Relaxed point defects in Mg2SnGeN4 (Pmn21)

Each is one defect in a periodic cell, named by the atoms that it adds and removes. Nearby atoms may have rearranged, and its site needn't be the most stable one. Unless it was free, the lattice is the bulk crystal's, which may come from another functional.

One interstitial O atom (Ge8Mg16N32OSn8, charge +1, atomic moments summing to 0.8 μB), loosely relaxed in r2SCAN:
65
Lattice="6.5318 5.8556 -5.3288 6.5318 -5.8556 -5.3288 -6.5318 5.8556 -5.3288" pbc="T T T"
Mg 4.899 4.922 -13.267
N 4.804 6.922 -12.78
N 3.268 3.724 -12.746
N 6.528 3.933 -12.589
Mg 1.615 0.972 -10.69
Mg 4.923 0.972 -10.69
Mg 8.159 0.998 -10.676
Mg 11.442 0.998 -10.675
Ge 6.55 3.915 -10.727
Mg 1.624 6.876 -10.711
Mg 4.912 6.876 -10.71
Sn 3.267 3.87 -10.629
N 1.5 4.882 -10.179
N 5.035 4.882 -10.178
N 0.017 2.136 -10.109
N 6.52 2.136 -10.109
N -0.018 7.994 -10.119
N 3.269 1.929 -9.907
N 9.8 1.951 -9.93
N 3.268 7.798 -9.916
Ge 3.27 1.66 -8.083
Ge 9.8 1.976 -8.063
O 3.264 4.373 -8.055
Mg 1.45 5.094 -8.136
Mg 5.082 5.092 -8.135
Mg 1.62 -1.017 -8.039
Mg 4.917 -1.018 -8.04
Sn 0.009 2.033 -8.047
Sn 6.529 2.033 -8.047
Mg -1.645 4.876 -7.999
Ge -3.263 7.776 -7.99
Ge 3.268 7.834 -8.045
Sn -0.024 7.919 -8.042
Mg 8.168 -0.934 -7.938
N 3.268 -2.095 -7.451
N 8.265 1.066 -7.451
N 1.694 0.945 -7.426
N 4.846 0.943 -7.427
N -3.264 3.747 -7.438
N -1.713 6.867 -7.428
N 1.709 6.96 -7.426
N 4.827 6.959 -7.426
N 6.541 -1.924 -7.26
N 0.055 3.931 -7.258
N 6.48 3.931 -7.258
N 3.275 3.357 -7.167
Sn 3.268 -2.008 -5.376
Ge 6.517 -1.941 -5.398
Sn -3.263 3.837 -5.369
Ge 0.015 3.917 -5.383
Ge 6.522 3.918 -5.383
Mg 1.625 0.952 -5.328
Mg 4.913 0.952 -5.328
Sn 3.268 3.851 -5.071
N 1.538 -1.031 -4.755
N 4.998 -1.032 -4.755
N 0.023 2.137 -4.79
N -5.001 4.836 -4.794
N -1.526 4.836 -4.794
N 1.522 4.866 -4.733
N 5.014 4.866 -4.732
N 3.269 1.898 -4.537
Mg 1.648 -0.98 -2.67
Sn 0.029 2.061 -2.713
N 1.72 1.011 -2.099

One interstitial O atom (Ge20Mg40N80OSn20, charge -2), relaxed in r2SCAN:
161
Lattice="-13.0637 0 0 -6.5318 -5.8556 10.6576 -6.5318 11.7113 5.3288" pbc="T T T"
Mg -14.554 5.005 2.549
Mg -11.572 5.005 2.549
Ge -9.802 1.972 2.638
Ge -3.258 1.972 2.638
Mg -14.71 -0.954 2.672
Mg -11.418 -0.954 2.672
Mg -8.167 -0.941 2.684
Mg -4.898 -0.941 2.684
Sn -13.062 2.026 2.656
Sn -6.531 2.041 2.656
Mg -8.198 4.903 2.67
Mg -4.865 4.902 2.669
N -9.851 3.769 3.204
N -3.21 3.769 3.204
N -8.239 6.901 3.238
N -4.824 6.901 3.237
N -14.801 1.026 3.252
N -11.322 1.026 3.252
N -8.262 1.052 3.272
N -4.799 1.053 3.272
N -6.531 3.942 3.426
N -14.883 6.957 3.372
N -11.243 6.958 3.371
N -13.063 3.875 3.481
Sn -16.342 -1.989 5.338
Sn -9.787 -1.99 5.338
Ge -13.064 -1.92 5.294
Ge -6.533 -1.927 5.335
Mg -14.697 0.996 5.343
Mg -11.43 0.995 5.343
Sn -16.3 3.852 5.281
Ge -13.063 3.9 5.328
Sn -9.827 3.853 5.281
Ge -6.532 3.926 5.307
Mg -17.963 6.842 5.319
Mg -8.166 6.842 5.319
Sn -16.323 9.703 5.309
Ge -13.065 9.739 5.289
Sn -9.806 9.703 5.31
Ge -6.532 9.772 5.297
Mg -8.147 1.002 5.369
Mg -4.917 1.002 5.37
Mg -14.698 6.836 5.384
Mg -11.43 6.836 5.384
N -14.595 -0.997 5.904
N -11.533 -0.997 5.905
N -8.063 -0.996 5.949
N -5.003 -0.997 5.948
N -13.063 2.113 5.937
N -6.532 2.157 5.949
N -14.591 4.834 5.947
N -11.536 4.835 5.947
N -18.042 4.851 5.881
N -8.085 4.851 5.881
N -13.064 7.978 5.948
N -6.532 7.985 5.89
N -18.063 10.689 5.914
N -14.587 10.678 5.926
N -11.542 10.678 5.926
N -8.066 10.689 5.914
N -16.333 1.96 6.11
N -9.794 1.96 6.11
N -16.345 7.819 6.116
N -9.784 7.819 6.116
Ge -16.32 -3.914 7.936
Ge -9.808 -3.914 7.937
Sn -13.064 -3.826 7.969
Sn -6.532 -3.83 7.965
Mg -14.691 -0.951 7.991
Mg -11.438 -0.952 7.991
Ge -16.351 1.965 7.991
Sn -13.064 2.021 8.004
Ge -9.776 1.964 7.991
Mg -17.932 4.925 7.969
Mg -14.705 4.889 8.022
Mg -11.421 4.89 8.022
Mg -8.195 4.925 7.969
Ge -16.328 7.839 7.978
Ge -9.799 7.84 7.978
Sn -19.595 7.902 7.961
Sn -13.063 7.904 8.008
Mg -17.948 -0.953 8.066
Mg -8.182 -0.954 8.066
Sn -6.532 2.082 8.052
N -16.286 -2.136 8.51
N -9.843 -2.137 8.511
N -17.878 1.049 8.627
N -14.808 1.031 8.588
N -11.319 1.031 8.588
N -8.249 1.049 8.626
N -16.337 3.751 8.585
N -9.79 3.751 8.585
N -17.865 6.914 8.564
N -14.799 6.894 8.579
N -11.327 6.895 8.579
N -8.262 6.914 8.564
N -16.321 9.621 8.589
N -9.807 9.621 8.589
N -6.533 -1.951 8.731
N -19.595 4.037 8.703
N -13.064 -1.929 8.758
N -13.063 3.926 8.767
N -19.596 9.798 8.751
N -13.064 9.806 8.79
Sn -16.264 -2.105 10.592
Sn -9.864 -2.105 10.592
Ge -19.596 -1.979 10.615
Ge -13.065 -1.943 10.635
Ge -13.064 3.903 10.636
Ge -19.596 4.066 10.586
Mg -21.233 6.881 10.641
Mg -17.96 6.881 10.642
Mg -17.964 -4.891 10.662
Mg -14.669 -4.916 10.657
Mg -11.46 -4.917 10.657
Mg -8.163 -4.891 10.662
Mg -14.73 0.968 10.681
Mg -11.398 0.967 10.681
Sn -16.369 3.824 10.661
Sn -9.759 3.823 10.661
Mg -14.693 6.82 10.66
Mg -11.435 6.819 10.66
Mg -21.076 0.919 10.815
Mg -18.116 0.919 10.816
N -17.957 -1.162 11.088
N -8.171 -1.161 11.087
N -19.596 -3.771 11.237
N -13.064 -3.736 11.229
N -14.596 -1.036 11.233
N -11.532 -1.037 11.233
N -13.064 2.112 11.219
N -19.596 2.366 11.169
N -14.606 4.824 11.229
N -11.521 4.824 11.23
N -21.156 4.936 11.227
N -18.036 4.936 11.227
N -19.596 8.009 11.223
N -13.064 7.98 11.218
N -16.298 -3.985 11.423
N -9.83 -3.985 11.423
N -22.874 7.807 11.397
N -16.318 7.807 11.398
N -16.371 1.929 11.452
N -9.757 1.928 11.452
O -19.596 0.177 12.291
Ge -22.868 1.977 13.333
Sn -19.596 1.953 13.262
Ge -16.322 1.978 13.333
Sn -13.064 2.041 13.299
Mg -21.219 4.877 13.316
Mg -17.973 4.877 13.316
Mg -14.699 4.903 13.316
Mg -11.428 4.903 13.316
N -22.881 3.784 13.896
N -16.31 3.785 13.896
N -24.39 6.887 13.891
N -21.32 6.879 13.896
N -17.871 6.879 13.896
N -14.801 6.887 13.892
N -19.596 3.9 14.087
N -13.064 3.944 14.081

One interstitial O atom (Ge20Mg40N80OSn20), relaxed in r2SCAN:
161
Lattice="-13.0637 0 0 -6.5318 -5.8556 10.6576 -6.5318 11.7113 5.3288" pbc="T T T"
Sn -13.065 2.025 2.646
Ge -9.802 1.953 2.626
Sn -6.534 2.025 2.632
Ge -3.268 1.956 2.631
Mg -14.706 -0.969 2.671
Mg -11.428 -0.965 2.669
Mg -8.175 -0.96 2.658
Mg -4.891 -0.96 2.659
Mg -14.704 4.887 2.667
Mg -11.43 4.883 2.67
Mg -8.175 4.886 2.658
Mg -4.896 4.887 2.665
N -14.799 1.027 3.235
N -11.332 1.028 3.238
N -8.266 1.032 3.229
N -4.802 1.032 3.232
N -9.801 3.738 3.23
N -3.267 3.741 3.234
N -11.337 6.877 3.246
N -8.264 6.876 3.236
N -4.799 6.876 3.244
N -14.794 6.876 3.253
N -13.069 3.924 3.43
N -6.536 3.923 3.417
Sn -16.338 -2.02 5.311
Sn -9.804 -1.971 5.312
Ge -13.071 -1.946 5.301
Ge -6.528 -1.898 5.297
Mg -14.693 0.967 5.32
Mg -11.444 0.98 5.322
Mg -8.16 0.991 5.315
Mg -4.905 0.985 5.314
Sn -16.328 3.842 5.306
Sn -9.802 3.835 5.305
Ge -13.069 3.908 5.3
Ge -6.535 3.908 5.286
Mg -17.969 6.831 5.335
Mg -14.691 6.83 5.346
Mg -11.445 6.828 5.341
Mg -8.159 6.828 5.334
Sn -16.333 9.685 5.315
Sn -9.798 9.684 5.322
Ge -13.066 9.763 5.299
Ge -6.53 9.752 5.32
N -14.606 -1.019 5.903
N -11.551 -0.997 5.905
N -8.066 -0.979 5.904
N -4.987 -0.985 5.9
N -13.071 2.122 5.894
N -6.53 2.127 5.894
N -18.066 4.835 5.892
N -14.6 4.834 5.92
N -11.533 4.832 5.905
N -8.067 4.834 5.892
N -13.066 7.982 5.911
N -6.533 7.967 5.921
N -18.061 10.686 5.915
N -14.6 10.692 5.898
N -11.531 10.692 5.899
N -8.067 10.687 5.911
N -16.329 1.939 6.076
N -9.803 1.935 6.08
N -16.332 7.79 6.104
N -9.801 7.784 6.097
Ge -16.331 1.932 7.937
Ge -16.344 -3.908 7.954
Ge -9.803 -3.879 7.963
Sn -13.071 -3.831 7.969
Sn -6.547 -3.835 7.959
Mg -17.963 -0.97 7.989
Mg -14.711 -0.975 7.991
Mg -11.434 -0.963 7.993
Mg -8.172 -0.968 7.994
Ge -9.797 1.944 7.95
Sn -13.064 2.016 7.964
Sn -6.539 2.022 7.968
Mg -17.979 4.905 7.967
Mg -14.703 4.898 8.013
Mg -11.416 4.892 7.994
Mg -8.174 4.892 7.976
Ge -16.331 7.813 7.978
Ge -9.804 7.804 7.972
Sn -19.596 7.876 7.996
Sn -13.064 7.894 7.991
N -16.346 3.731 8.539
N -9.787 3.727 8.539
N -16.338 -2.121 8.559
N -9.808 -2.095 8.57
N -17.863 1.029 8.579
N -14.8 1.025 8.563
N -11.333 1.028 8.571
N -8.265 1.023 8.57
N -17.859 6.876 8.583
N -14.796 6.886 8.587
N -11.34 6.88 8.576
N -8.269 6.874 8.575
N -16.33 9.603 8.564
N -9.802 9.592 8.562
N -13.071 -1.931 8.749
N -19.604 3.92 8.749
N -13.065 9.803 8.749
N -6.533 -1.933 8.755
N -13.063 3.914 8.752
N -19.597 9.78 8.757
Mg -17.976 -4.895 10.647
Mg -11.438 -4.884 10.647
Ge -19.601 -1.967 10.623
Sn -16.33 -2.029 10.633
Ge -13.07 -1.951 10.62
Sn -9.802 -2.021 10.639
Sn -16.617 3.703 10.562
Sn -9.731 3.786 10.614
Ge -19.666 3.901 10.625
Ge -12.888 3.879 10.608
Mg -14.696 -4.886 10.65
Mg -8.164 -4.882 10.67
Mg -17.994 0.916 10.669
Mg -8.155 0.942 10.659
Mg -14.683 0.975 10.652
Mg -11.431 0.953 10.664
Mg -21.236 6.826 10.665
Mg -17.945 6.828 10.68
Mg -11.468 6.81 10.674
Mg -14.684 6.916 10.672
N -19.596 -3.744 11.231
N -13.069 -3.736 11.216
N -18.067 -1.047 11.241
N -14.602 -1.02 11.226
N -11.538 -1.029 11.236
N -8.063 -1.037 11.24
N -19.598 2.111 11.225
N -13.057 2.118 11.234
N -21.148 4.834 11.243
N -18.177 4.831 11.241
N -11.376 4.803 11.213
N -19.6 7.977 11.222
N -13.048 8.053 11.222
N -16.336 -3.926 11.411
N -9.806 -3.917 11.419
N -16.338 1.899 11.429
N -9.785 1.901 11.424
O -15.437 5.118 11.362
N -13.914 5.165 11.445
N -22.876 7.795 11.413
N -16.339 7.866 11.424
Ge -22.86 1.946 13.298
Sn -19.601 2.025 13.311
Ge -16.332 1.951 13.316
Sn -13.062 2.028 13.319
Mg -21.245 4.886 13.333
Mg -17.943 4.891 13.323
Mg -11.437 4.878 13.301
Mg -14.69 4.922 13.355
N -22.866 3.728 13.899
N -16.319 3.73 13.904
N -24.409 6.874 13.884
N -21.337 6.881 13.891
N -17.866 6.887 13.884
N -14.815 6.917 13.926
N -19.592 3.925 14.083
N -13.059 3.91 14.116

One interstitial O atom (Ge20Mg40N80OSn20, charge +2), loosely relaxed in r2SCAN:
161
Lattice="-13.0637 0 0 -6.5318 -5.8556 10.6576 -6.5318 11.7113 5.3288" pbc="T T T"
Ge -9.798 1.938 2.628
Sn -13.067 2.014 2.647
Sn -6.528 2.014 2.647
Ge -3.264 1.962 2.636
Mg -11.424 -0.967 2.655
Mg -8.172 -0.967 2.655
Mg -4.91 -0.95 2.704
Mg -14.687 -0.95 2.705
Mg -11.447 4.811 2.662
Mg -8.149 4.81 2.661
Mg -14.705 4.884 2.671
Mg -4.89 4.884 2.67
N -14.802 1.03 3.245
N -11.333 1.016 3.234
N -8.262 1.016 3.233
N -4.792 1.031 3.244
N -9.798 3.719 3.238
N -3.266 3.743 3.24
N -14.792 6.881 3.249
N -4.801 6.88 3.249
N -11.372 6.795 3.255
N -8.222 6.793 3.257
N -13.083 3.905 3.436
N -6.513 3.905 3.436
Sn -16.33 -2.028 5.298
Sn -9.797 -2.009 5.304
Ge -13.063 -1.939 5.293
Ge -6.532 -1.939 5.292
Mg -14.697 0.979 5.332
Mg -11.436 0.967 5.323
Mg -8.16 0.967 5.322
Mg -4.897 0.979 5.332
Sn -16.33 3.842 5.313
Sn -9.798 3.82 5.313
Ge -13.069 3.898 5.306
Ge -6.527 3.898 5.306
Mg -17.972 6.821 5.341
Mg -14.687 6.821 5.341
Sn -16.33 9.681 5.317
Ge -13.061 9.752 5.301
Ge -6.535 9.753 5.303
Mg -11.445 6.795 5.352
Mg -8.15 6.795 5.352
Sn -9.796 9.692 5.571
N -14.605 -1.019 5.886
N -11.532 -1.019 5.902
N -8.063 -1.019 5.903
N -4.991 -1.019 5.886
N -13.063 2.113 5.898
N -6.532 2.112 5.896
N -18.064 4.831 5.918
N -14.595 4.831 5.918
N -11.53 4.814 5.913
N -8.066 4.813 5.913
N -13.049 7.976 5.898
N -6.546 7.976 5.898
N -18.069 10.687 5.886
N -14.59 10.686 5.885
N -11.544 10.711 5.917
N -8.051 10.712 5.92
N -16.33 1.95 6.099
N -9.798 1.926 6.093
N -9.797 7.744 6.122
N -16.33 7.788 6.085
Ge -16.33 -3.906 7.956
Ge -9.798 -3.863 7.96
Sn -13.091 -3.768 7.973
Sn -6.506 -3.767 7.973
Mg -17.943 -0.954 7.979
Mg -14.717 -0.954 7.979
Mg -11.424 -0.95 7.991
Mg -8.172 -0.95 7.992
Ge -16.329 1.965 7.969
Sn -13.062 2.012 7.967
Ge -9.797 1.95 7.963
Sn -6.534 2.012 7.966
Mg -17.953 4.888 8.007
Mg -14.707 4.887 8.007
Mg -11.423 4.883 7.992
Mg -8.174 4.882 7.992
Ge -16.329 7.814 7.954
Ge -9.797 7.761 8.002
Sn -19.596 7.88 7.978
Sn -13.062 7.88 7.978
N -9.798 9.577 8.529
N -16.33 -2.122 8.554
N -9.798 -2.089 8.566
N -17.86 1.029 8.56
N -14.799 1.028 8.561
N -11.33 1.032 8.575
N -8.266 1.032 8.575
N -16.33 3.735 8.609
N -9.798 3.735 8.572
N -17.861 6.885 8.556
N -14.797 6.884 8.554
N -11.345 6.865 8.587
N -8.25 6.864 8.587
N -16.33 9.597 8.554
N -19.603 3.91 8.749
N -19.589 9.777 8.75
N -13.071 9.778 8.749
N -13.075 -1.886 8.758
N -6.521 -1.886 8.76
N -13.056 3.911 8.751
Sn -16.331 -2.029 10.632
Sn -9.799 -2.007 10.644
Ge -19.596 -1.937 10.632
Ge -13.065 -1.938 10.631
Mg -17.977 0.955 10.63
Mg -14.682 0.954 10.63
Sn -9.799 3.826 10.646
Ge -19.623 3.891 10.613
Ge -13.038 3.891 10.614
Mg -17.972 6.866 10.628
Mg -14.687 6.867 10.628
Mg -17.973 -4.88 10.653
Mg -14.688 -4.88 10.653
Mg -11.439 -4.856 10.663
Mg -8.158 -4.856 10.664
Mg -11.436 0.967 10.658
Mg -8.161 0.967 10.658
Sn -16.332 3.848 10.693
Mg -21.217 6.817 10.675
Mg -11.443 6.817 10.674
N -19.591 -3.724 11.229
N -13.07 -3.724 11.229
N -18.055 -1.023 11.237
N -14.606 -1.024 11.237
N -11.533 -1.016 11.24
N -8.064 -1.016 11.241
N -19.585 2.114 11.226
N -13.075 2.114 11.227
N -21.133 4.821 11.248
N -11.528 4.821 11.248
N -18.103 4.861 11.174
N -14.56 4.861 11.175
N -19.602 7.991 11.227
N -13.057 7.991 11.227
N -16.331 -3.927 11.413
N -9.799 -3.907 11.421
N -16.329 1.915 11.423
N -9.799 1.93 11.426
N -22.862 7.788 11.411
N -16.33 7.799 11.416
Ge -16.328 1.649 13.243
O -16.33 4.355 13.198
Mg -18.169 5.1 13.22
Mg -14.492 5.101 13.222
Ge -22.861 1.942 13.295
Sn -19.601 2.005 13.291
Sn -13.058 2.004 13.292
Mg -21.251 4.883 13.337
Mg -11.41 4.883 13.337
N -22.862 3.726 13.902
N -24.403 6.883 13.888
N -21.321 6.883 13.888
N -17.887 6.967 13.911
N -14.772 6.968 13.912
N -16.316 3.376 14.109
N -19.555 3.908 14.077
N -13.105 3.907 14.078

One interstitial O atom (Ge20Mg40N80OSn20, charge -1, atomic moments summing to 0.8 μB), relaxed in r2SCAN:
161
Lattice="-13.0637 0 0 -6.5318 -5.8556 10.6576 -6.5318 11.7113 5.3288" pbc="T T T"
Ge -9.795 1.957 2.634
Ge -3.251 1.968 2.645
Mg -11.542 4.917 2.56
Mg -14.71 -0.967 2.669
Mg -11.417 -0.967 2.667
Mg -8.166 -0.95 2.677
Mg -4.894 -0.95 2.674
Sn -13.057 1.998 2.659
Sn -6.526 2.036 2.653
Mg -8.193 4.89 2.665
Mg -4.874 4.902 2.683
Mg -14.585 4.973 2.66
N -11.313 1.01 3.25
N -9.84 3.753 3.206
N -3.218 3.764 3.216
N -8.279 6.888 3.234
N -4.848 6.901 3.24
N -14.8 1.013 3.251
N -8.255 1.042 3.263
N -4.791 1.045 3.257
N -11.321 6.923 3.288
N -6.531 3.935 3.425
N -14.908 6.958 3.369
N -13.058 3.843 3.489
Sn -16.333 -2.007 5.322
Sn -9.783 -1.995 5.329
Ge -13.058 -1.931 5.295
Ge -6.526 -1.935 5.32
Mg -14.694 0.982 5.344
Mg -11.429 0.98 5.343
Sn -16.309 3.844 5.299
Sn -9.82 3.84 5.284
Ge -13.06 3.88 5.334
Ge -6.532 3.919 5.302
Mg -17.975 6.839 5.324
Mg -8.174 6.831 5.321
Sn -16.33 9.698 5.308
Ge -13.069 9.745 5.291
Sn -9.809 9.693 5.308
Ge -6.538 9.765 5.295
Mg -8.147 0.993 5.357
Mg -4.91 0.988 5.354
Mg -14.711 6.837 5.392
Mg -11.457 6.819 5.352
N -14.592 -1.011 5.898
N -11.525 -1.01 5.914
N -8.054 -1.003 5.935
N -4.993 -1.008 5.931
N -13.061 2.099 5.942
N -6.527 2.145 5.93
N -18.049 4.846 5.886
N -14.589 4.83 5.933
N -11.534 4.827 5.932
N -8.082 4.84 5.883
N -13.069 7.977 5.931
N -6.546 7.98 5.891
N -18.069 10.685 5.909
N -14.593 10.677 5.919
N -11.54 10.684 5.913
N -8.073 10.684 5.909
N -16.332 1.949 6.106
N -9.794 1.949 6.105
N -16.355 7.814 6.115
N -9.808 7.798 6.09
Ge -16.314 -3.919 7.933
Ge -9.793 -3.905 7.96
Sn -13.056 -3.827 7.971
Sn -6.524 -3.843 7.955
Mg -17.93 -0.961 8.04
Mg -14.677 -0.961 7.983
Mg -11.414 -0.955 8.001
Mg -8.154 -0.952 8.038
Ge -16.347 1.955 7.986
Sn -13.065 2.013 8.008
Ge -9.786 1.962 7.983
Sn -6.529 2.069 8.021
Mg -17.941 4.918 7.975
Mg -14.706 4.886 8.014
Mg -11.427 4.885 8.011
Mg -8.192 4.913 7.971
Ge -16.333 7.831 7.977
Ge -9.807 7.822 7.962
Sn -19.598 7.893 7.964
Sn -13.066 7.897 7.998
N -16.276 -2.14 8.509
N -9.798 -2.12 8.561
N -17.879 1.04 8.613
N -14.809 1.02 8.584
N -11.319 1.028 8.592
N -8.252 1.046 8.604
N -16.338 3.744 8.573
N -9.795 3.747 8.578
N -17.867 6.905 8.571
N -14.802 6.889 8.574
N -11.333 6.885 8.57
N -8.268 6.903 8.554
N -16.32 9.613 8.584
N -9.806 9.604 8.572
N -6.514 -1.958 8.727
N -19.597 4.007 8.713
N -13.044 -1.93 8.759
N -13.067 3.92 8.764
N -19.594 9.79 8.752
N -13.062 9.798 8.776
Sn -16.233 -2.106 10.585
Sn -9.821 -2.059 10.636
Ge -19.526 -1.998 10.598
Ge -13.037 -1.946 10.633
Sn -16.366 3.827 10.648
Ge -13.075 3.904 10.633
Ge -19.601 4.033 10.591
Mg -21.228 6.864 10.637
Mg -17.952 -4.899 10.657
Mg -14.657 -4.916 10.656
Mg -11.434 -4.9 10.661
Mg -8.15 -4.894 10.66
Mg -21.133 0.975 10.737
Mg -14.726 0.96 10.672
Mg -11.418 0.977 10.682
Sn -9.78 3.832 10.654
Mg -14.696 6.822 10.659
Mg -11.436 6.817 10.651
Mg -17.958 6.87 10.652
Mg -18.083 0.92 10.775
N -17.924 -1.149 11.095
N -8.058 -1.095 11.114
N -19.581 -3.77 11.236
N -13.047 -3.736 11.229
N -14.568 -1.037 11.232
N -11.509 -1.022 11.246
N -13.079 2.114 11.222
N -19.605 2.314 11.181
N -14.616 4.826 11.229
N -11.535 4.826 11.23
N -21.156 4.91 11.226
N -18.047 4.911 11.228
N -19.595 7.998 11.225
N -13.063 7.975 11.211
N -16.291 -3.983 11.419
N -9.796 -3.945 11.427
N -16.372 1.927 11.428
N -9.776 1.935 11.448
N -22.87 7.794 11.394
N -16.318 7.813 11.419
O -19.628 0.094 12.348
Ge -22.901 1.98 13.328
Sn -19.667 1.986 13.262
Ge -16.346 1.966 13.298
Sn -13.093 2.036 13.3
Mg -21.236 4.888 13.316
Mg -17.978 4.882 13.317
Mg -14.717 4.894 13.317
Mg -11.442 4.898 13.316
N -22.891 3.781 13.893
N -16.335 3.756 13.892
N -24.384 6.883 13.889
N -21.313 6.88 13.897
N -17.859 6.883 13.901
N -14.792 6.882 13.896
N -19.608 3.91 14.083
N -13.08 3.937 14.08
